Relaxed point defects in Cu2ZnGeSeS3 (Cm)

Each is one defect in a periodic cell, named by the atoms that it adds and removes. Nearby atoms may have rearranged, and its site needn't be the most stable one. Unless it was free, the lattice is the bulk crystal's, which may come from another functional.

One S vacancy (Cu12Ge6S17Se6Zn6, charge -2), loosely relaxed in r2SCAN:
47
Lattice="7.5701 -3.7703 -5.3862 -7.6195 3.7703 -5.3846 7.5948 7.5405 -0.0008" pbc="T T T"
Cu 0.593 1.732 -10.229
S 5.642 5.744 -9.535
Zn 1.892 0.25 -8.681
Ge 1.742 3.645 -8.604
Zn 5.619 3.766 -8.188
Ge 5.679 7.553 -8.152
S 3.746 -0.017 -6.881
S 0.039 3.8 -6.86
Se 3.61 3.762 -6.866
S 7.561 3.785 -6.869
Se 0.038 0 -6.81
Se 11.353 3.786 -6.786
S 3.852 7.55 -6.804
Se -3.896 3.845 -6.731
Se -0.103 7.565 -6.716
Se 7.526 -0.071 -6.644
Cu 3.783 1.762 -5.464
Cu 3.892 -1.74 -5.378
Cu 11.358 1.772 -5.42
Cu -0.016 2.012 -5.444
Cu 7.554 2.017 -5.437
Cu -0.105 5.504 -5.36
Cu 7.615 5.552 -5.405
Cu 3.744 5.691 -5.424
Cu 3.801 9.335 -5.411
Cu -0.013 9.606 -5.405
Cu -4.447 5.549 -4.885
S -1.896 1.947 -4.155
S 1.884 1.859 -4.168
S 5.645 1.954 -4.155
S 9.459 2.046 -4.198
S 9.524 5.713 -4.155
S 1.887 9.295 -4.167
S 5.86 -1.935 -4.138
S -2.093 5.549 -4.143
S 1.835 5.641 -4.134
S 5.67 5.57 -4.142
Ge 1.853 0.027 -2.811
Zn 9.528 3.813 -2.778
Ge 1.84 7.511 -2.811
Zn 5.774 7.539 -2.82
Zn 5.741 0.023 -2.742
Ge -1.959 3.748 -2.738
Zn 1.918 3.748 -2.743
Ge 5.591 3.745 -2.743
S 0.081 0.098 -1.416
S 3.785 3.68 -1.311

One S vacancy (Cu12Ge6S17Se6Zn6, charge -1, atomic moments summing to 0.7 μB), loosely relaxed in r2SCAN:
47
Lattice="7.5701 -3.7703 -5.3862 -7.6195 3.7703 -5.3846 7.5948 7.5405 -0.0008" pbc="T T T"
S 5.642 5.732 -9.545
Zn 1.894 0.23 -8.632
Ge 1.769 3.58 -8.526
Zn 5.633 3.76 -8.19
Ge 5.668 7.548 -8.176
S 3.737 -0.006 -6.901
S 0.047 3.792 -6.869
Se 3.622 3.764 -6.852
S 7.574 3.791 -6.852
Se 0.038 0.011 -6.842
Se 11.328 3.787 -6.759
S 3.849 7.558 -6.828
Se 7.521 -0.05 -6.667
Se -3.902 3.853 -6.699
Se -0.1 7.562 -6.743
Cu 3.778 1.762 -5.466
Cu -0.013 2.005 -5.458
Cu 3.88 -1.731 -5.387
Cu 11.357 1.769 -5.421
Cu 7.562 2.025 -5.429
Cu -0.104 5.524 -5.379
Cu 7.596 5.563 -5.405
Cu 3.745 5.728 -5.418
Cu 3.812 9.325 -5.414
Cu -0.015 9.587 -5.408
Cu 8.206 -1.989 -4.876
Cu -4.436 5.576 -4.907
S 1.88 1.833 -4.158
S -1.889 1.928 -4.15
S 9.456 1.912 -4.187
S 5.644 1.958 -4.161
S 1.892 9.314 -4.176
S 5.846 -1.921 -4.136
S -2.083 5.542 -4.148
S 5.662 5.594 -4.132
S 1.83 5.674 -4.132
S 9.514 5.729 -4.143
Ge 1.85 0.024 -2.786
Ge -1.961 3.734 -2.752
Zn 1.92 3.749 -2.762
Ge 5.596 3.751 -2.76
Zn 9.525 3.76 -2.806
Ge 1.839 7.528 -2.801
Zn 5.77 7.55 -2.776
Zn 5.739 0.04 -2.747
S 0.09 0.107 -1.374
S 3.796 3.693 -1.339

One Se vacancy (Cu12Ge6S18Se5Zn6, charge -2), loosely relaxed in r2SCAN:
47
Lattice="7.5701 -3.7703 -5.3862 -7.6195 3.7703 -5.3846 7.5948 7.5405 -0.0008" pbc="T T T"
S 1.795 1.936 -9.562
S 5.644 5.794 -9.544
Zn 5.679 3.824 -8.341
Zn 1.692 0.048 -8.19
Ge 1.835 3.768 -8.211
Zn 2.04 7.504 -8.149
Ge 6.046 7.581 -8.039
S 0.008 3.709 -6.872
S 7.588 3.868 -6.882
S 3.937 7.535 -6.877
Se 7.55 0.077 -6.761
Se 3.73 3.778 -6.784
Se 11.33 3.802 -6.784
Se -0.025 7.492 -6.778
Se -3.866 3.775 -6.731
S 3.224 0.024 -6.602
Cu 7.516 -1.932 -5.455
Cu 7.572 2.077 -5.453
Cu 3.777 5.793 -5.454
Cu 3.714 -1.786 -5.36
Cu 3.768 1.8 -5.374
Cu 11.384 1.807 -5.4
Cu -0.02 5.44 -5.394
Cu -3.824 5.78 -5.376
Cu 3.769 9.264 -5.408
Cu -0.051 9.491 -5.43
Cu 0.124 2.19 -5.273
Cu 7.602 5.217 -5.159
S -1.795 1.64 -4.405
S 5.638 -1.95 -4.181
S 9.474 1.837 -4.159
S 5.68 1.921 -4.175
S -1.908 5.675 -4.188
S 1.887 5.749 -4.169
S 1.85 9.418 -4.167
S 5.646 5.538 -4.148
S 9.444 5.695 -4.055
S 1.918 1.897 -4.031
Zn 5.694 -0.052 -2.884
Zn 5.762 7.516 -2.871
Ge -2.183 3.644 -2.787
Ge 5.667 3.72 -2.775
Ge 1.86 7.587 -2.824
Ge 1.829 0.025 -2.742
Zn 1.921 3.861 -2.726
S 0.012 0.004 -1.404
S 3.866 3.795 -1.419

One Ge vacancy (Cu12Ge5S18Se6Zn6, charge -4), relaxed in r2SCAN:
47
Lattice="7.5701 -3.7703 -5.3862 -7.6195 3.7703 -5.3846 7.5948 7.5405 -0.0008" pbc="T T T"
S 1.853 1.93 -9.515
S 5.636 5.734 -9.53
Zn 5.705 3.659 -8.324
Ge 1.828 3.749 -8.167
Ge 5.633 7.563 -8.176
Zn 2.093 0.002 -8.08
S 3.883 -0.022 -6.8
Se 7.36 -0.009 -6.833
S 0.015 3.761 -6.795
S 7.594 3.761 -6.818
Se -0.068 7.54 -6.754
Se 7.554 7.538 -6.799
S 3.796 7.553 -6.838
Se -3.88 3.781 -6.714
Se 3.735 3.77 -6.746
Se 11.319 3.767 -6.75
Cu 7.589 1.877 -5.46
Cu 7.601 -1.897 -5.438
Cu 3.747 -1.729 -5.393
Cu 3.76 1.679 -5.399
Cu 11.365 1.754 -5.401
Cu -0.052 1.958 -5.35
Cu 7.566 5.535 -5.413
Cu -3.778 5.832 -5.369
Cu 3.774 5.768 -5.404
Cu -0.014 9.538 -5.389
Cu -0.061 5.512 -5.348
Cu 3.836 9.268 -5.331
S 5.683 1.935 -4.167
S -1.933 5.601 -4.158
S 5.668 -1.934 -4.15
S 1.877 1.847 -4.116
S 9.466 1.83 -4.127
S -1.91 1.96 -4.124
S 5.676 5.591 -4.13
S 1.875 5.719 -4.138
S 9.442 5.713 -4.121
S 1.88 9.366 -4.133
Zn 5.736 7.66 -2.915
Ge 1.838 0.031 -2.773
Zn 5.719 0.01 -2.799
Ge 5.63 3.753 -2.793
Zn 9.512 3.775 -2.809
Ge 1.841 7.54 -2.784
Zn 1.756 3.774 -2.662
S 3.799 3.789 -1.474
S 0.026 0.007 -1.411

One Ge vacancy (Cu12Ge5S18Se6Zn6, charge -3, atomic moments summing to 0.8 μB), relaxed in r2SCAN:
47
Lattice="7.5701 -3.7703 -5.3862 -7.6195 3.7703 -5.3846 7.5948 7.5405 -0.0008" pbc="T T T"
S 1.847 1.934 -9.529
S 5.643 5.723 -9.53
Zn 5.709 3.67 -8.293
Ge 1.834 3.747 -8.165
Ge 5.638 7.552 -8.178
Zn 2.06 0.011 -8.106
Se 7.343 0.004 -6.852
S 3.854 -0.021 -6.802
S 0.019 3.757 -6.796
S 7.602 3.756 -6.811
Se 11.329 3.782 -6.757
S 3.807 7.547 -6.836
Se 7.553 7.531 -6.784
Se -3.875 3.773 -6.711
Se 3.739 3.769 -6.738
Se -0.065 7.541 -6.747
Cu 7.598 -1.885 -5.461
Cu 7.589 1.868 -5.458
Cu 3.747 -1.731 -5.389
Cu 3.741 1.669 -5.402
Cu 11.372 1.781 -5.409
Cu -0.057 5.531 -5.36
Cu 7.559 5.527 -5.403
Cu -3.768 5.834 -5.365
Cu 3.765 5.766 -5.397
Cu -0.011 9.548 -5.398
Cu -0.057 1.948 -5.348
Cu 3.844 9.261 -5.323
S 5.677 -1.94 -4.151
S 5.679 1.936 -4.162
S -1.928 5.619 -4.164
S 1.87 1.846 -4.116
S 9.47 1.818 -4.131
S -1.912 1.971 -4.118
S 5.671 5.585 -4.123
S 1.869 5.716 -4.131
S 9.445 5.712 -4.126
S 1.883 9.361 -4.138
Zn 5.742 7.657 -2.923
Ge 1.849 0.023 -2.769
Zn 5.719 0.007 -2.798
Ge 5.626 3.75 -2.788
Zn 9.526 3.759 -2.811
Ge 1.84 7.543 -2.783
Zn 1.759 3.775 -2.658
S 3.795 3.795 -1.458
S 0.033 0.012 -1.42

One interstitial S atom (Cu12Ge6S19Se6Zn6, charge -2), loosely relaxed in r2SCAN:
49
Lattice="7.5701 -3.7703 -5.3862 -7.6195 3.7703 -5.3846 7.5948 7.5405 -0.0008" pbc="T T T"
S 1.872 1.904 -9.491
S 5.748 5.66 -9.496
Zn 1.921 -0.184 -8.161
Ge 1.864 3.723 -8.178
Zn 5.896 3.701 -8.186
Ge 5.637 7.501 -8.157
Ge 9.428 4.747 -7.535
Se -3.79 3.926 -6.957
S 0.005 3.694 -6.906
Se 3.817 3.694 -6.854
S 3.867 -0.037 -6.779
S 3.845 7.511 -6.792
Se 7.553 -0.055 -6.721
Se -0.112 7.531 -6.706
Se 7.492 7.519 -6.7
Se 11.403 3.611 -6.595
S 7.558 3.652 -6.634
Cu -3.643 1.944 -5.684
Cu -0.175 9.747 -5.603
Cu 3.801 5.62 -5.457
Cu 7.625 -2.075 -5.385
Cu 3.835 -1.856 -5.375
Cu 3.778 1.759 -5.419
Cu -0.06 1.987 -5.395
Cu -0.028 5.366 -5.435
Cu 11.441 1.618 -5.257
Cu 7.625 1.865 -5.3
Cu 7.525 5.492 -5.305
Cu -3.805 5.756 -5.335
S 1.903 9.966 -4.742
S 1.887 5.345 -4.266
S 1.907 7.726 -4.262
S 1.866 1.786 -4.215
S -1.981 1.972 -4.184
S 5.67 1.968 -4.18
S -1.882 5.544 -4.156
S 5.731 -2.002 -4.138
S 9.511 1.805 -4.08
S 5.615 5.588 -4.117
S 9.489 5.645 -4.14
Zn 5.808 0.004 -2.953
Ge 1.842 -0.017 -2.871
Zn 5.536 7.571 -2.863
Zn 1.968 3.68 -2.795
Ge -1.919 3.755 -2.769
Ge 5.637 3.764 -2.775
Zn 9.523 3.752 -2.725
S -0.044 0.133 -1.657
S 3.844 3.729 -1.391

One interstitial S atom (Cu12Ge6S19Se6Zn6, charge -1, atomic moments summing to 0.8 μB), loosely relaxed in r2SCAN:
49
Lattice="7.5701 -3.7703 -5.3862 -7.6195 3.7703 -5.3846 7.5948 7.5405 -0.0008" pbc="T T T"
S 1.89 1.914 -9.495
S 5.747 5.648 -9.494
Ge 1.862 3.726 -8.169
Zn 5.862 3.709 -8.156
Ge 5.668 7.51 -8.189
Zn 1.92 -0.123 -8.144
Ge 9.458 4.762 -7.493
S 0.011 3.691 -6.887
Se -3.805 3.872 -6.895
S 3.856 7.503 -6.851
S 3.873 -0.034 -6.785
Se 3.798 3.692 -6.817
Se 7.564 -0.044 -6.741
S 7.576 3.654 -6.653
Se -0.104 7.511 -6.749
Se 7.496 7.519 -6.699
Se 11.413 3.603 -6.594
Cu -0.229 9.687 -5.673
Cu -3.76 1.861 -5.582
Cu 3.785 5.651 -5.458
Cu 7.65 -2.053 -5.388
Cu 3.839 -1.855 -5.379
Cu 3.785 1.738 -5.4
Cu -0.06 1.977 -5.382
Cu -0.011 5.409 -5.445
Cu 11.453 1.599 -5.269
Cu 7.615 1.873 -5.306
Cu 7.516 5.483 -5.315
Cu -3.777 5.757 -5.345
S 1.811 9.978 -4.729
S 1.89 5.394 -4.261
S 1.969 7.788 -4.293
S 5.744 -1.989 -4.152
S 1.873 1.783 -4.2
S 5.673 1.939 -4.164
S -1.988 1.973 -4.178
S 9.513 1.785 -4.103
S -1.863 5.562 -4.149
S 5.615 5.587 -4.116
S 9.487 5.657 -4.149
Ge 1.846 -0.018 -2.861
Zn 5.79 -0.014 -2.911
Zn 5.556 7.57 -2.859
Zn 1.974 3.692 -2.806
Ge 5.628 3.748 -2.792
Zn 9.527 3.74 -2.783
Ge -1.912 3.765 -2.77
S -0.036 0.139 -1.64
S 3.849 3.715 -1.404

One interstitial Se atom (Cu12Ge6S18Se7Zn6, charge -2), loosely relaxed in r2SCAN:
49
Lattice="7.5701 -3.7703 -5.3862 -7.6195 3.7703 -5.3846 7.5948 7.5405 -0.0008" pbc="T T T"
S 1.87 1.94 -9.503
S 5.752 5.66 -9.504
Ge 1.858 3.744 -8.18
Zn 5.88 3.707 -8.2
Ge 5.653 7.509 -8.184
Zn 1.924 -0.096 -8.143
Zn 1.91 7.518 -8.104
Ge 9.421 4.783 -7.469
Se -3.785 3.889 -6.956
S -0.014 3.682 -6.93
Se 3.816 3.681 -6.869
S 3.869 -0.034 -6.774
S 3.871 7.51 -6.819
Se 7.548 -0.038 -6.719
Se -0.102 7.526 -6.693
Se 7.493 7.531 -6.701
Se 11.4 3.609 -6.564
S 7.539 3.651 -6.641
Cu -3.673 1.909 -5.618
Cu -0.163 9.743 -5.598
Cu 3.831 5.612 -5.475
Cu 7.637 -2.07 -5.414
Cu 3.834 -1.849 -5.371
Cu 3.768 1.758 -5.414
Cu -0.058 1.997 -5.389
Cu -0.061 5.345 -5.448
Cu -3.808 5.728 -5.356
Cu 7.617 1.876 -5.288
Cu 7.528 5.5 -5.318
Cu 11.441 1.61 -5.249
S 1.89 10.083 -4.713
S 1.885 5.223 -4.323
Se 1.994 7.664 -4.287
S 5.745 -1.998 -4.166
S 1.865 1.771 -4.204
S -1.973 1.975 -4.174
S 5.66 1.977 -4.181
S -1.889 5.543 -4.16
S 9.507 1.817 -4.083
S 5.621 5.597 -4.113
S 9.485 5.639 -4.13
Zn 5.787 0.006 -2.978
Ge 1.84 -0.026 -2.859
Zn 5.51 7.575 -2.852
Zn 1.97 3.65 -2.76
Ge -1.919 3.761 -2.77
Ge 5.645 3.769 -2.77
S -0.053 0.123 -1.662
S 3.849 3.721 -1.382

One interstitial Se atom (Cu12Ge6S18Se7Zn6, charge -1, atomic moments summing to 0.8 μB), loosely relaxed in r2SCAN:
49
Lattice="7.5701 -3.7703 -5.3862 -7.6195 3.7703 -5.3846 7.5948 7.5405 -0.0008" pbc="T T T"
S 1.892 1.953 -9.506
S 5.748 5.642 -9.497
Ge 1.863 3.747 -8.168
Zn 5.866 3.715 -8.155
Ge 5.685 7.513 -8.21
Zn 1.931 -0.042 -8.136
Ge 9.47 4.801 -7.421
S 0.002 3.669 -6.904
Se -3.797 3.85 -6.892
S 3.876 7.512 -6.876
S 3.875 -0.027 -6.781
Se 3.804 3.698 -6.821
Se -0.108 7.511 -6.761
Se 7.557 -0.038 -6.734
Se 7.503 7.525 -6.704
Se 11.432 3.597 -6.577
S 7.578 3.652 -6.65
Cu -0.208 9.667 -5.648
Cu -0.073 5.396 -5.483
Cu 3.779 5.669 -5.457
Cu 3.79 9.379 -5.54
Cu 7.653 -2.051 -5.402
Cu 3.842 -1.852 -5.383
Cu 3.775 1.749 -5.402
Cu -0.059 1.977 -5.371
Cu -3.778 5.745 -5.358
Cu 11.449 1.596 -5.262
Cu 7.612 1.875 -5.299
Cu 7.529 5.492 -5.323
S 1.806 10.083 -4.704
S 1.857 5.271 -4.325
Se 2.01 7.696 -4.319
S 5.754 -1.985 -4.166
S 1.872 1.767 -4.189
S 5.664 1.943 -4.169
S -1.987 1.976 -4.174
S 9.512 1.799 -4.104
S -1.875 5.566 -4.143
S 5.619 5.594 -4.123
S 9.493 5.655 -4.145
Zn 5.783 -0.012 -2.922
Zn 5.564 7.575 -2.853
Ge 1.847 -0.03 -2.848
Zn 1.968 3.656 -2.774
Zn 9.531 3.743 -2.784
Ge -1.912 3.767 -2.772
Ge 5.622 3.753 -2.802
S -0.036 0.122 -1.635
S 3.849 3.715 -1.403

One interstitial Zn atom (Cu12Ge6S18Se6Zn7, charge +2), relaxed in r2SCAN:
49
Lattice="7.5701 -3.7703 -5.3862 -7.6195 3.7703 -5.3846 7.5948 7.5405 -0.0008" pbc="T T T"
S 1.772 1.906 -9.499
S 5.573 5.631 -9.532
Ge 1.797 3.731 -8.152
Zn 5.637 3.72 -8.151
Ge 5.528 7.425 -8.187
Zn 1.84 0.023 -8.131
Ge 5.534 0.011 -8.083
S 3.722 -0.068 -6.757
Cu -1.735 2.076 -6.758
S -0.032 3.767 -6.779
S 7.542 3.758 -6.786
S 3.686 7.42 -6.802
Se 7.441 -0.053 -6.695
Se 3.666 3.726 -6.703
Se 11.258 3.719 -6.693
Se -3.877 3.759 -6.736
Se -0.16 7.471 -6.698
Se 7.416 7.489 -6.696
Cu 3.716 1.707 -5.391
Cu 11.305 1.684 -5.376
Cu 7.55 1.97 -5.406
Cu -0.101 9.474 -5.388
Cu 7.499 -2.059 -5.343
Cu 3.709 -1.841 -5.344
Cu -0.086 5.484 -5.311
Cu 7.502 5.462 -5.318
Cu -3.873 5.732 -5.309
Cu 3.692 5.694 -5.329
Zn 3.652 9.26 -5.349
Cu 0.058 1.97 -5.206
S 5.621 2.006 -4.195
S 5.598 -2.002 -4.103
S 9.41 1.766 -4.129
S -1.964 1.897 -4.053
S -1.986 5.548 -4.091
S 5.594 5.561 -4.099
S 1.803 5.665 -4.087
S 9.4 5.652 -4.114
S 1.755 9.338 -4.062
S 1.903 1.765 -4.043
Zn 5.734 0.14 -2.958
Ge 1.753 -0.092 -2.753
Zn 9.372 3.697 -2.813
Zn 1.861 3.736 -2.737
Ge 5.562 3.756 -2.733
Zn 5.668 7.436 -2.726
Ge 1.787 7.463 -2.716
S 3.763 3.697 -1.381
S 7.574 7.496 -1.373

One interstitial Ge atom (Cu12Ge7S18Se6Zn6, charge +2), relaxed in r2SCAN:
49
Lattice="7.5701 -3.7703 -5.3862 -7.6195 3.7703 -5.3846 7.5948 7.5405 -0.0008" pbc="T T T"
S 1.931 1.967 -9.473
S 5.649 5.763 -9.537
Zn 1.869 -0.003 -8.184
Zn 5.671 3.845 -8.187
Ge 1.823 3.812 -8.137
Ge 5.609 7.499 -8.096
S 3.811 0.102 -6.829
Se 7.524 0.117 -6.786
S 0.035 3.788 -6.775
S 7.557 3.775 -6.814
S 3.784 7.544 -6.799
Se 11.228 3.696 -6.739
Se -3.857 3.77 -6.71
Se 3.724 3.79 -6.735
Se -0.071 7.583 -6.746
Se 7.52 7.55 -6.711
Ge 5.709 -1.958 -6.574
Cu 3.788 1.801 -5.364
Cu -0.021 2.002 -5.385
Cu 7.578 2.043 -5.352
Cu 7.563 5.519 -5.408
Cu -0.007 5.577 -5.418
Cu -3.827 5.801 -5.447
Cu 3.73 5.772 -5.396
Cu 3.786 9.273 -5.373
Cu 3.665 -1.744 -5.337
Cu 11.367 1.702 -5.326
Cu -0.006 9.523 -5.345
Cu 7.699 -2.125 -5.233
S -1.924 2.017 -4.19
S 5.651 5.561 -4.193
S -1.924 5.735 -4.228
S 1.851 5.732 -4.151
S 1.88 1.843 -4.144
S 9.466 1.839 -4.124
S 5.673 1.982 -4.124
S 9.413 5.734 -4.122
S 1.889 9.378 -4.122
S 5.689 -1.886 -3.983
Ge -1.953 3.955 -2.915
Zn 5.699 7.43 -2.929
Ge 1.917 0.038 -2.794
Zn 1.977 3.789 -2.846
Ge 5.645 3.793 -2.765
Zn 9.514 3.778 -2.801
Ge 1.763 7.546 -2.805
Zn 5.758 0.155 -2.701
S 0.104 -0.053 -1.422
S 3.825 3.804 -1.439

One interstitial Ge atom (Cu12Ge7S18Se6Zn6, charge +1, atomic moments summing to 0.7 μB), loosely relaxed in r2SCAN:
49
Lattice="7.5701 -3.7703 -5.3862 -7.6195 3.7703 -5.3846 7.5948 7.5405 -0.0008" pbc="T T T"
S 1.91 1.955 -9.483
S 5.648 5.755 -9.532
Zn 1.827 -0.014 -8.193
Zn 5.682 3.82 -8.199
Ge 1.831 3.801 -8.149
Ge 5.591 7.512 -8.117
Se 11.239 3.708 -6.751
S 0.04 3.783 -6.782
S 7.556 3.776 -6.809
S 3.769 7.524 -6.819
S 3.607 0.125 -6.738
Se 7.701 0.139 -6.72
Se -3.853 3.771 -6.699
Se 3.729 3.788 -6.742
Se 7.492 7.526 -6.736
Se -0.064 7.569 -6.739
Ge 5.663 -1.888 -6.647
Cu 11.385 1.712 -5.352
Cu 0.021 1.977 -5.415
Cu 7.566 5.515 -5.398
Cu -0.005 5.557 -5.401
Cu -3.808 5.79 -5.406
Cu 3.743 5.764 -5.397
Cu 3.757 9.262 -5.397
Cu -0.022 9.535 -5.365
Cu 7.681 -1.947 -5.321
Cu 3.664 -1.677 -5.317
Cu 3.765 1.828 -5.325
Cu 7.601 2.052 -5.327
S -1.91 1.886 -4.291
S 5.656 5.55 -4.181
S -1.908 5.708 -4.198
S 1.865 5.732 -4.156
S 9.497 1.848 -4.111
S 1.865 1.86 -4.106
S 5.678 1.963 -4.124
S 9.403 5.728 -4.103
S 1.873 9.366 -4.136
S 5.675 -1.881 -4.013
Zn 5.719 7.458 -2.968
Ge 1.904 0.041 -2.772
Zn 2.027 3.811 -2.825
Ge 5.667 3.775 -2.768
Zn 9.51 3.781 -2.797
Ge -1.974 3.878 -2.843
Ge 1.766 7.544 -2.8
Zn 5.752 0.13 -2.704
S 0.091 -0.025 -1.413
S 3.869 3.784 -1.43

S in place of one Cu atom (Cu11Ge6S19Se6Zn6, charge +1), loosely relaxed in r2SCAN:
48
Lattice="7.5701 -3.7703 -5.3862 -7.6195 3.7703 -5.3846 7.5948 7.5405 -0.0008" pbc="T T T"
S 5.648 5.729 -9.558
S 1.965 1.934 -9.296
Zn 5.733 3.793 -8.22
Zn 1.925 -0.155 -8.053
Ge 1.841 3.923 -8.092
Ge 5.574 7.411 -8.045
Se 7.497 -0.009 -6.87
S 3.879 -0.019 -6.807
Se 11.358 3.746 -6.8
S 0.014 3.8 -6.789
S 7.625 3.769 -6.84
S 3.734 7.514 -6.782
Se -0.098 7.556 -6.779
Se -3.933 3.796 -6.747
Se 3.76 3.793 -6.739
Se 7.504 7.531 -6.677
Cu 7.582 1.942 -5.496
Cu 3.917 -1.821 -5.419
Cu 11.371 1.744 -5.399
Cu 3.826 1.755 -5.429
Cu -0.01 2.021 -5.389
Cu 7.662 5.485 -5.379
Cu -0.082 5.581 -5.392
Cu -3.914 5.825 -5.411
Cu 3.763 5.76 -5.356
Cu 3.733 9.306 -5.421
Cu -0.023 9.56 -5.442
S 7.549 -2.298 -4.701
S 1.914 1.835 -4.215
S 9.454 1.846 -4.187
S -1.953 1.994 -4.227
S 5.698 1.98 -4.181
S 5.697 5.583 -4.208
S -2.007 5.654 -4.19
S 1.84 5.74 -4.181
S 9.594 5.703 -4.206
S 1.853 9.374 -4.15
S 5.611 -1.927 -3.914
Ge 1.854 0.013 -2.886
Ge -1.938 3.807 -2.859
Zn 1.891 3.793 -2.877
Zn 5.715 7.575 -2.943
Ge 5.63 3.806 -2.822
Zn 9.49 3.782 -2.838
Ge 1.853 7.542 -2.811
Zn 5.703 0.222 -2.693
S 7.632 7.431 -1.652
S 3.799 3.798 -1.489

S in place of one Zn atom (Cu12Ge6S19Se6Zn5, charge +2), loosely relaxed in r2SCAN:
48
Lattice="7.5701 -3.7703 -5.3862 -7.6195 3.7703 -5.3846 7.5948 7.5405 -0.0008" pbc="T T T"
S 1.805 2.19 -9.75
S 5.641 5.705 -9.566
Ge 1.807 3.839 -8.261
Zn 5.707 3.775 -8.204
Ge 5.652 7.506 -8.226
S 2.116 0.071 -7.84
S 0.017 3.751 -6.858
Se 3.701 3.742 -6.809
S 7.607 3.782 -6.846
Se 11.298 3.806 -6.793
S 3.915 7.485 -6.776
Se 7.447 0.023 -6.719
Se -3.879 3.778 -6.726
Se -0.082 7.495 -6.727
Se 0.047 -0.021 -6.624
S 3.775 0.01 -6.599
Cu -0.032 9.509 -5.453
Cu 7.52 -2 -5.433
Cu 11.36 1.801 -5.419
Cu -0.016 2.012 -5.394
Cu 7.596 2.031 -5.4
Cu -0.001 5.475 -5.412
Cu 3.757 5.687 -5.407
Cu -3.809 5.799 -5.395
Cu 3.726 9.269 -5.424
Cu 3.741 -1.838 -5.32
Cu 3.751 1.844 -5.319
Cu 7.599 5.489 -5.345
S 1.829 9.158 -4.305
S -1.951 1.942 -4.189
S -1.914 5.606 -4.175
S 5.672 5.585 -4.165
S 5.67 -1.949 -4.126
S 1.849 1.85 -4.081
S 5.681 1.948 -4.143
S 9.481 1.943 -4.147
S 1.871 5.641 -4.146
S 9.462 5.709 -4.063
Ge -1.928 3.777 -2.865
Zn 5.712 0.012 -2.797
Ge 5.648 3.773 -2.796
Ge 1.828 7.494 -2.839
Zn 5.702 7.534 -2.838
Ge 1.835 0.014 -2.74
Zn 1.915 3.769 -2.735
Zn 9.569 3.78 -2.733
S 3.853 3.8 -1.429
S 7.587 7.536 -1.445

S in place of one Ge atom (Cu12Ge5S19Se6Zn6, charge +1, atomic moments summing to 0.8 μB), loosely relaxed in r2SCAN:
48
Lattice="7.5701 -3.7703 -5.3862 -7.6195 3.7703 -5.3846 7.5948 7.5405 -0.0008" pbc="T T T"
S 1.874 1.944 -9.539
S 5.648 5.783 -9.542
Zn 5.734 3.792 -8.291
Zn 1.932 -0.011 -8.218
Ge 1.849 3.763 -8.173
Ge 5.618 7.55 -8.15
S 5.456 -0.078 -7.957
Se 3.771 3.74 -6.782
S 0.054 3.777 -6.808
S 7.606 3.765 -6.839
Se 11.341 3.798 -6.763
S 3.787 7.492 -6.817
Se -0.089 7.612 -6.772
S 3.813 -0.04 -6.655
Se 7.389 0.014 -6.679
Se -3.883 3.789 -6.698
Se 7.554 7.497 -6.745
Cu 0.041 5.62 -5.477
Cu 7.575 -1.991 -5.356
Cu 11.385 1.793 -5.405
Cu -0.021 1.958 -5.431
Cu 7.575 2.027 -5.379
Cu 7.577 5.488 -5.39
Cu 3.785 5.71 -5.404
Cu -3.776 5.865 -5.396
Cu 3.823 9.254 -5.397
Cu -0.014 9.574 -5.383
Cu 3.771 -1.826 -5.296
Cu 3.772 1.791 -5.344
S -1.847 5.845 -4.377
S -1.889 1.775 -4.259
S 9.477 1.807 -4.157
S 5.67 5.556 -4.153
S 1.887 5.729 -4.151
S 1.895 9.361 -4.154
S 5.684 -1.917 -4.077
S 1.861 1.813 -4.123
S 5.67 1.951 -4.101
S 9.443 5.714 -4.11
Zn 5.749 7.51 -2.855
Zn 1.823 3.779 -2.84
Ge 5.589 3.782 -2.771
Zn 9.522 3.752 -2.825
Ge 1.861 7.55 -2.783
Ge 1.849 0 -2.746
Zn 5.72 0.025 -2.739
S 3.738 3.825 -1.461
S 0.029 0.027 -1.418

Se in place of one Cu atom (Cu11Ge6S18Se7Zn6, charge +1), loosely relaxed in r2SCAN:
48
Lattice="7.5701 -3.7703 -5.3862 -7.6195 3.7703 -5.3846 7.5948 7.5405 -0.0008" pbc="T T T"
S 5.624 5.724 -9.544
S 2.111 1.944 -9.273
Zn 5.725 3.788 -8.212
Ge 1.87 3.921 -8.096
Ge 5.558 7.437 -8.062
Zn 1.916 -0.149 -8.046
Se 7.49 0.019 -6.875
S 3.871 -0.011 -6.797
Se 11.331 3.744 -6.796
S 0.026 3.778 -6.817
S 7.617 3.775 -6.832
Se -0.1 7.537 -6.774
S 3.73 7.521 -6.779
Se -3.92 3.796 -6.747
Se 3.772 3.811 -6.715
Se 7.488 7.547 -6.687
Cu 7.578 1.954 -5.481
Cu 3.833 -1.824 -5.441
Cu 11.361 1.746 -5.398
Cu 3.819 1.764 -5.42
Cu -0.01 2.022 -5.385
Cu -0.049 5.544 -5.416
Cu 7.631 5.505 -5.395
Cu -3.837 5.825 -5.445
Cu 3.731 9.308 -5.414
Cu -0.045 9.512 -5.405
Cu 3.786 5.78 -5.346
Se 7.646 -2.388 -4.791
S 1.907 1.848 -4.201
S 9.451 1.853 -4.181
S -1.953 2.007 -4.222
S 5.692 1.977 -4.172
S 5.701 5.607 -4.181
S -1.957 5.656 -4.197
S 1.852 5.738 -4.188
S 9.537 5.716 -4.191
S 1.853 9.369 -4.141
S 5.519 -1.942 -3.952
Ge 1.865 0.028 -2.877
Ge -1.949 3.825 -2.855
Zn 1.892 3.811 -2.867
Zn 5.677 7.607 -2.927
Ge 5.63 3.808 -2.818
Zn 9.487 3.787 -2.828
Ge 1.837 7.534 -2.813
Zn 5.716 0.17 -2.728
S 7.618 7.389 -1.636
S 3.802 3.804 -1.487
